Relaxed crystal structures

LiBeCl3 (C2), relaxed in r2SCAN:
{"group": "C2", "cell": {"a": 11.179, "b": 5.617, "c": 6.756, "beta": 91.98}, "sites": [["Li", "4c", 0.1434, 0, 0.4144], ["Be", "4c", 0.221, 0.9764, 0.8421], ["Cl", "4c", 0.0577, 0.0627, 0.7446], ["Cl", "4c", 0.1639, 0.5575, 0.3678], ["Cl", "4c", 0.2297, 0.6072, 0.8829]]}

Li2BeCl4 (Fd-3m), relaxed in r2SCAN:
{"group": "Fd-3m", "origin": 2, "cell": {"a": 9.958}, "sites": [["Be", "8a", 0.125, 0.125, 0.125], ["Li", "16d", 0.5, 0.5, 0.5], ["Cl", "32e", 0.2446, 0.2446, 0.2446]]}

LiScCl2 (P63/mmc), relaxed in r2SCAN:
{"group": "P6_3/mmc", "cell": {"a": 3.445, "c": 13.571}, "sites": [["Li", "2a", 0, 0, 0], ["Sc", "2d", "1/3", "2/3", 0.75], ["Cl", "4f", "1/3", "2/3", 0.1108]]}

Li3Zr6Cl11 (P-3m1), relaxed in r2SCAN:
{"group": "P-3m1", "cell": {"a": 7.381, "c": 8.901}, "sites": [["Li", "3f", 0.5, 0, 0.5], ["Zr", "6i", 0.865, 0.135, 0.14], ["Cl", "3e", 0.5, 0, 0], ["Cl", "6i", 0.1691, 0.8309, 0.3389], ["Cl", "2d", "2/3", "1/3", 0.3213]]}

Li4Ti3Cl8 (R3m), relaxed in r2SCAN:
{"group": "R3m", "cell": {"a": 7.051, "c": 18.646}, "sites": [["Ti", "9b", 0.4646, 0.5354, 0], ["Li", "9b", 0.4899, 0.5101, 0.5011], ["Li", "3a", 0, 0, 0.511], ["Cl", "3a", "1/3", "2/3", 0.8995], ["Cl", "3a", "2/3", "1/3", 0.0791], ["Cl", "9b", 0.1701, 0.8299, 0.0928], ["Cl", "9b", 0.8323, 0.1677, 0.9215]]}

Li4Ti3Cl8 (R3m), no spin, relaxed in r2SCAN:
{"group": "R3m", "cell": {"a": 7.001, "c": 18.7}, "sites": [["Ti", "9b", 0.4581, 0.5419, 0], ["Li", "9b", 0.4872, 0.5128, 0.502], ["Li", "3a", 0, 0, 0.5144], ["Cl", "3a", "1/3", "2/3", 0.8986], ["Cl", "3a", "2/3", "1/3", 0.0804], ["Cl", "9b", 0.1716, 0.8284, 0.0938], ["Cl", "9b", 0.8325, 0.1675, 0.9236]]}

LiYCl2 (P63/mmc), no spin, relaxed in r2SCAN:
{"group": "P6_3/mmc", "cell": {"a": 3.566, "c": 14.324}, "sites": [["Li", "2a", 0, 0, 0], ["Y", "2d", "1/3", "2/3", 0.75], ["Cl", "4f", "1/3", "2/3", 0.1028]]}

Li4YCl5 (P63/mmc), relaxed in r2SCAN:
{"group": "P6_3/mmc", "cell": {"a": 3.591, "c": 32.023}, "sites": [["Y", "2c", "1/3", "2/3", 0.25], ["Li", "4e", 0, 0, 0.1387], ["Li", "4f", "2/3", "1/3", 0.0462], ["Cl", "2a", 0, 0, 0], ["Cl", "4f", "1/3", "2/3", 0.0925], ["Cl", "4f", "2/3", "1/3", 0.1845]]}

LiLuCl2 (P63/mmc), no spin, relaxed in r2SCAN:
{"group": "P6_3/mmc", "cell": {"a": 3.473, "c": 14.668}, "sites": [["Li", "2a", 0, 0, 0], ["Lu", "2d", "1/3", "2/3", 0.75], ["Cl", "4f", "1/3", "2/3", 0.1021]]}

LiGdCl4 (I41/a), relaxed in r2SCAN:
{"group": "I4_1/a", "origin": 1, "cell": {"a": 6.468, "c": 13.2}, "sites": [["Li", "4a", 0, 0, 0], ["Gd", "4b", 0, 0, 0.5], ["Cl", "16f", 0.2822, 0.1706, 0.0797]]}
